Relaxed structures from a DFT study of the aqueous cleavage of the Ta-N bond of TaO(OH)2-NHTaO(OH)2 (a cluster model of the oxidised surface of a nitride of Ta) by HF2⁻; 3 further explicit waters

They can include metastable forms and fragments. Learned potentials proposed many of the starting structures.

The reactants' complex (2 F, 12 H, 1 N, 9 O and 2 Ta atoms, charge -1, singlet), relaxed in B3LYP-D4 in a continuum of water:
26
pbc="F F F"
O 2.484 2.816 -1.906
Ta 2.386 1.262 -1.067
O 2.442 -0.129 -2.438
O 1.777 1.527 0.86
N 0.194 0.849 -1.131
Ta -0.579 -1.151 -0.565
O 0.885 -2.026 -1.064
O -1.494 -2.458 0.548
O -1.572 -1.29 -2.239
F -2.054 0.311 2.651
F -2.911 -1.832 2.871
O -2.478 0.198 0.045
O 0.113 -0.368 1.356
O 4.225 1.023 -0.406
H 2.019 -0.973 -2.165
H 2.485 1.715 1.493
H -0.09 0.985 -2.107
H -2.064 -2.292 1.325
H -2.465 -0.921 -2.31
H -0.288 1.583 -0.603
H -2.621 1.042 -0.41
H -0.621 -0.087 1.968
H 0.776 0.397 1.291
H -2.464 0.4 1.015
H -2.546 -0.857 2.822
H 4.46 0.278 0.167

The products' complex (2 F, 12 H, 1 N, 9 O and 2 Ta atoms, charge -1, singlet), relaxed in B3LYP-D4 in a continuum of water:
26
pbc="F F F"
O 2.786 -2.007 -2.753
Ta 1.712 -1.24 -1.572
O 1.803 -2.435 -0.032
O 0.801 0.163 -2.588
N -0.325 -2.216 -1.774
Ta -1.255 1.255 0.602
O -1.635 1.296 2.537
O -1.409 -0.512 0.362
O 0.671 1.5 0.832
F -1.006 1.765 -1.333
F -3.124 1.836 0.223
O -0.121 -2.301 1.924
O -1.154 3.658 0.836
O 2.703 0.201 -0.591
H -1.663 2.137 3.016
H 0.118 0.745 -2.194
H -0.762 -2.085 -2.69
H -0.916 -1.731 -1.076
H 1.389 1.063 0.32
H -0.345 -3.215 -1.553
H 1.172 -2.41 0.729
H 3.338 -0.093 0.079
H -0.379 3.997 1.312
H -0.641 -1.625 1.416
H 0.163 -1.843 2.729
H -1.92 4.098 1.239

An intermediate (2 F, 12 H, 1 N, 9 O and 2 Ta atoms, charge -1, singlet), relaxed in B3LYP-D4 in a continuum of water:
26
pbc="F F F"
O 0.582 2.483 0.577
Ta -0.571 1.682 -0.505
O 0.017 2.413 -2.22
O -2.202 2.761 -0.299
N 0.726 -0.083 -0.839
Ta 1.658 -1.265 0.835
O 0.555 -0.623 2.397
O 0.168 -2.431 0.468
O 2.775 -2.417 1.956
F -2.282 -1.675 -0.157
F 2.811 -1.915 -0.643
O -1.451 0.389 1.024
O 2.642 0.424 1.019
O -1.96 0.245 -1.796
H -0.418 2.138 -3.041
H -3.073 2.465 -0.602
H 1.506 0.312 -1.373
H 0.957 0.075 2.935
H 3.529 -2.936 1.64
H 0.272 -0.736 -1.483
H -0.771 0.053 1.68
H -0.765 -2.221 0.199
H 2.167 1.273 0.929
H -1.883 -0.45 0.652
H -2.805 0.632 -2.073
H -2.184 -0.592 -1.281
